Relaxed structures from a DFT study of CpH adsorbed on Si-terminated hexagonal MoSi2(10-11)

They can include metastable forms and reference structures, such as a clean host or a free molecule. Learned potentials proposed many of the starting structures, and made any amorphous part.

A slab (C5H6Mo18Si42), relaxed in rev-vdW-DF2 with the first 27 atoms held:
71
Lattice="10.3614 0 0 -1.1248 10.3002 0 0 0 22.5" pbc="T T F"
Si 4.466 0.665 6
Si 9.451 2.389 6.018
Si 7.545 4.098 6
Si 2.169 5.822 6.018
Si 0.262 7.532 6
Si 5.248 9.255 6.018
Si 1.502 1.751 6.596
Si 4.58 5.184 6.596
Si 7.659 8.617 6.596
Si 7.383 1.099 7.139
Mo 5.476 2.832 7.148
Si 0.1 4.532 7.139
Mo 8.555 6.265 7.148
Si 3.179 7.965 7.139
Mo 1.273 9.699 7.148
Mo 9.818 0.487 7.717
Mo 2.536 3.92 7.717
Mo 5.614 7.354 7.717
Si 3.408 1.566 8.296
Mo 8.417 3.292 8.287
Si 6.487 4.999 8.296
Mo 1.134 6.726 8.287
Si -0.796 8.433 8.296
Mo 4.213 10.159 8.287
Si 0.491 2.657 8.839
Si 3.57 6.09 8.839
Si 6.649 9.524 8.839
Si 1.384 0.369 9.373
Si 6.355 2.115 9.391
Si 4.461 3.811 9.386
Si 9.45 5.513 9.414
Si 7.548 7.231 9.377
Si 2.163 8.973 9.423
Si 8.775 1.463 10.058
Si 1.492 4.899 10.065
Si 4.543 8.357 10.12
Mo 2.36 2.544 10.48
Si 7.375 4.237 10.533
Mo 5.436 6.032 10.538
Si 0.098 7.666 10.494
Si 4.257 0.789 10.611
Mo 8.448 9.378 10.603
Mo 6.683 0.243 11.029
Mo 9.805 3.601 11.176
Mo 2.499 7.045 11.181
Mo 5.267 3.029 11.59
Mo 8.386 6.416 11.577
Mo 1.051 9.904 11.591
Si 6.469 8.164 11.828
Si 0.276 1.212 11.881
Si 3.311 4.607 11.884
Si 7.671 2.366 12.214
Si 0.421 5.798 12.224
Si 3.417 9.255 12.369
Si 6.464 4.991 12.734
Si -0.63 8.36 12.719
Si 8.527 0.187 12.802
Si 3.208 1.684 12.817
Si 4.346 6.646 12.771
Si 1.439 3.357 12.862
C 6.372 8.142 13.841
H 6.131 0.839 14.248
H 7.123 7.433 14.204
C 4.95 7.754 14.236
C 4.174 9.085 14.179
C 6.62 9.577 14.323
C 5.2 10.139 14.669
H 3.281 9.056 14.825
H 4.89 7.26 15.22
H 7.279 9.599 15.205
H 5.119 10.234 15.765

A slab (C5H6Mo18Si42), relaxed in rev-vdW-DF2 with the first 27 atoms held:
71
Lattice="10.3614 0 0 -1.1248 10.3002 0 0 0 22.5" pbc="T T F"
Si 4.466 0.665 6
Si 9.451 2.389 6.018
Si 7.545 4.098 6
Si 2.169 5.822 6.018
Si 0.262 7.532 6
Si 5.248 9.255 6.018
Si 1.502 1.751 6.596
Si 4.58 5.184 6.596
Si 7.659 8.617 6.596
Si 7.383 1.099 7.139
Mo 5.476 2.832 7.148
Si 0.1 4.532 7.139
Mo 8.555 6.265 7.148
Si 3.179 7.965 7.139
Mo 1.273 9.699 7.148
Mo 9.818 0.487 7.717
Mo 2.536 3.92 7.717
Mo 5.614 7.354 7.717
Si 3.408 1.566 8.296
Mo 8.417 3.292 8.287
Si 6.487 4.999 8.296
Mo 1.134 6.726 8.287
Si -0.796 8.433 8.296
Mo 4.213 10.159 8.287
Si 0.491 2.657 8.839
Si 3.57 6.09 8.839
Si 6.649 9.524 8.839
Si 1.385 0.375 9.37
Si 6.355 2.09 9.423
Si 4.467 3.808 9.378
Si 9.448 5.539 9.421
Si 7.545 7.238 9.373
Si 2.159 8.983 9.419
Si 8.765 1.478 10.084
Si 1.487 4.904 10.072
Si 4.559 8.344 10.069
Mo 2.33 2.551 10.477
Si 7.363 4.254 10.513
Mo 8.497 9.427 10.477
Si 4.276 0.838 10.582
Mo 5.407 5.97 10.609
Si 0.063 7.714 10.576
Mo 2.466 7.076 11.144
Mo 6.708 0.19 11.196
Mo 9.787 3.626 11.181
Mo 5.264 3.026 11.592
Mo 8.352 6.46 11.594
Mo 1.05 9.923 11.603
Si 0.313 1.279 11.83
Si 3.366 4.694 11.82
Si 6.477 8.131 11.801
Si 7.643 2.451 12.232
Si 0.393 5.859 12.21
Si 3.429 9.281 12.233
Si 8.78 0.001 12.831
Si 3.219 1.728 12.82
Si 1.496 3.441 12.832
Si 6.599 4.957 12.843
Si 4.403 7.053 12.801
Si 9.392 8.582 12.82
H 6.665 7.351 14.639
C 4.503 6.776 14.724
C 6.256 5.165 14.78
C 4.953 4.514 15.106
C 3.955 5.424 15.068
C 5.986 6.638 15.129
H 4.826 3.44 15.239
H 2.892 5.214 15.183
H 3.978 7.629 15.181
H 7.147 4.731 15.258
H 6.069 6.772 16.223

A slab (C5H6Mo18Si42), relaxed in rev-vdW-DF2 with the first 27 atoms held:
71
Lattice="10.3614 0 0 -1.1248 10.3002 0 0 0 22.5" pbc="T T F"
Si 4.466 0.665 6
Si 9.451 2.389 6.018
Si 7.545 4.098 6
Si 2.169 5.822 6.018
Si 0.262 7.532 6
Si 5.248 9.255 6.018
Si 1.502 1.751 6.596
Si 4.58 5.184 6.596
Si 7.659 8.617 6.596
Si 7.383 1.099 7.139
Mo 5.476 2.832 7.148
Si 0.1 4.532 7.139
Mo 8.555 6.265 7.148
Si 3.179 7.965 7.139
Mo 1.273 9.699 7.148
Mo 9.818 0.487 7.717
Mo 2.536 3.92 7.717
Mo 5.614 7.354 7.717
Si 3.408 1.566 8.296
Mo 8.417 3.292 8.287
Si 6.487 4.999 8.296
Mo 1.134 6.726 8.287
Si -0.796 8.433 8.296
Mo 4.213 10.159 8.287
Si 0.491 2.657 8.839
Si 3.57 6.09 8.839
Si 6.649 9.524 8.839
Si 1.388 0.368 9.375
Si 6.363 2.119 9.418
Si 4.462 3.809 9.373
Si 9.431 5.519 9.425
Si 7.545 7.241 9.379
Si 2.167 8.973 9.422
Si 8.761 1.481 10.072
Si 1.483 4.908 10.087
Si 4.565 8.34 10.073
Mo 2.336 2.556 10.48
Mo 5.41 5.989 10.481
Si 0.085 7.684 10.514
Si 4.266 0.843 10.575
Si 7.356 4.264 10.59
Mo 8.496 9.408 10.584
Mo 6.663 0.212 11.139
Mo 9.79 3.609 11.216
Mo 2.504 7.057 11.176
Mo 5.26 3.052 11.601
Mo 8.336 6.456 11.599
Mo 1.07 9.896 11.609
Si 0.345 1.277 11.79
Si 3.398 4.713 11.834
Si 6.439 8.124 11.829
Si 0.357 5.905 12.239
Si 3.475 9.286 12.219
Si 7.632 2.399 12.255
Si 8.616 0.126 12.735
Si 3.245 1.716 12.816
Si 1.506 3.441 12.833
Si 6.294 5.155 12.82
Si 4.579 6.881 12.843
Si -0.76 8.436 12.802
C 8.967 8.887 14.614
C 7.867 9.987 14.563
H 5.693 9.49 14.762
H 9.357 0.625 15.009
H -0.489 9.216 15.154
C 8.284 7.729 15.267
C 6.637 9.428 15.337
H 8.771 6.76 15.396
C 7.026 8.008 15.634
H 6.342 7.299 16.103
H 6.463 10.001 16.266

A slab (C5H6Mo18Si42), relaxed in rev-vdW-DF2 with the first 27 atoms held:
71
Lattice="10.3614 0 0 -1.1248 10.3002 0 0 0 22.5" pbc="T T F"
Si 4.466 0.665 6
Si 9.451 2.389 6.018
Si 7.545 4.098 6
Si 2.169 5.822 6.018
Si 0.262 7.532 6
Si 5.248 9.255 6.018
Si 1.502 1.751 6.596
Si 4.58 5.184 6.596
Si 7.659 8.617 6.596
Si 7.383 1.099 7.139
Mo 5.476 2.832 7.148
Si 0.1 4.532 7.139
Mo 8.555 6.265 7.148
Si 3.179 7.965 7.139
Mo 1.273 9.699 7.148
Mo 9.818 0.487 7.717
Mo 2.536 3.92 7.717
Mo 5.614 7.354 7.717
Si 3.408 1.566 8.296
Mo 8.417 3.292 8.287
Si 6.487 4.999 8.296
Mo 1.134 6.726 8.287
Si -0.796 8.433 8.296
Mo 4.213 10.159 8.287
Si 0.491 2.657 8.839
Si 3.57 6.09 8.839
Si 6.649 9.524 8.839
Si 1.384 0.375 9.373
Si 6.353 2.086 9.425
Si 4.467 3.807 9.378
Si 9.447 5.54 9.421
Si 7.543 7.237 9.377
Si 2.161 8.988 9.417
Si 8.765 1.476 10.088
Si 1.483 4.906 10.07
Si 4.559 8.347 10.073
Mo 2.333 2.557 10.482
Si 7.368 4.252 10.517
Mo 8.495 9.424 10.48
Si 4.278 0.831 10.594
Mo 5.416 5.973 10.582
Si 0.061 7.713 10.572
Mo 2.455 7.079 11.131
Mo 6.712 0.178 11.216
Mo 9.786 3.622 11.177
Mo 5.26 3.028 11.602
Mo 8.353 6.466 11.606
Mo 1.058 9.921 11.603
Si 0.319 1.278 11.833
Si 3.355 4.688 11.815
Si 6.489 8.137 11.81
Si 7.642 2.467 12.24
Si 0.394 5.857 12.214
Si 3.435 9.256 12.256
Si 4.395 6.978 12.739
Si 8.784 0.002 12.833
Si 3.218 1.728 12.825
Si 1.5 3.45 12.846
Si 6.53 5.006 12.806
Si 9.409 8.587 12.815
C 5.965 5.469 14.605
C 4.724 6.413 14.556
H 3.797 5.919 14.898
H 7.96 6.426 14.87
H 5.682 4.509 15.066
C 5.116 7.583 15.41
C 7.043 6.207 15.451
H 4.444 8.426 15.587
C 6.366 7.479 15.878
H 7.366 5.6 16.314
H 6.863 8.231 16.492

A slab (C5H6Mo18Si42), relaxed in rev-vdW-DF2 with the first 27 atoms held:
71
Lattice="10.3614 0 0 -1.1248 10.3002 0 0 0 22.5" pbc="T T F"
Si 4.466 0.665 6
Si 9.451 2.389 6.018
Si 7.545 4.098 6
Si 2.169 5.822 6.018
Si 0.262 7.532 6
Si 5.248 9.255 6.018
Si 1.502 1.751 6.596
Si 4.58 5.184 6.596
Si 7.659 8.617 6.596
Si 7.383 1.099 7.139
Mo 5.476 2.832 7.148
Si 0.1 4.532 7.139
Mo 8.555 6.265 7.148
Si 3.179 7.965 7.139
Mo 1.273 9.699 7.148
Mo 9.818 0.487 7.717
Mo 2.536 3.92 7.717
Mo 5.614 7.354 7.717
Si 3.408 1.566 8.296
Mo 8.417 3.292 8.287
Si 6.487 4.999 8.296
Mo 1.134 6.726 8.287
Si -0.796 8.433 8.296
Mo 4.213 10.159 8.287
Si 0.491 2.657 8.839
Si 3.57 6.09 8.839
Si 6.649 9.524 8.839
Si 1.382 0.357 9.397
Si 6.35 2.087 9.408
Si 4.473 3.795 9.35
Si 9.447 5.555 9.409
Si 7.547 7.244 9.362
Si 2.153 8.977 9.454
Si 8.763 1.479 10.068
Si 1.479 4.895 10.067
Si 4.574 8.339 10.058
Mo 2.341 2.526 10.542
Mo 5.424 5.986 10.461
Mo 8.492 9.427 10.473
Si 7.363 4.271 10.553
Si 0.088 7.717 10.605
Si 4.242 0.814 10.782
Mo 6.721 0.214 11.123
Mo 9.766 3.65 11.135
Mo 2.524 7.021 11.192
Mo 5.297 3.093 11.588
Mo 8.334 6.475 11.588
Si 3.428 4.73 11.728
Mo 0.998 9.851 11.714
Si 0.278 1.286 11.826
Si 6.449 8.15 11.843
Si 7.674 2.421 12.207
Si 0.382 5.839 12.22
Si 3.533 9.195 12.319
Si 8.759 0.07 12.814
Si 6.374 5.16 12.801
Si 4.631 6.827 12.808
Si 9.202 8.544 12.792
Si 3.343 2.368 12.924
Si 1.244 3.517 12.855
C 1.759 9.284 14.107
C 2.235 0.204 14.246
H 1.284 8.311 14.208
C 3.257 9.47 14.202
H 5.439 1.105 14.434
H 1.174 0.311 14.464
C 3.224 1.297 14.516
C 4.553 0.569 14.812
H 3.769 8.684 14.776
H 2.907 1.976 15.321
H 4.669 0.472 15.906
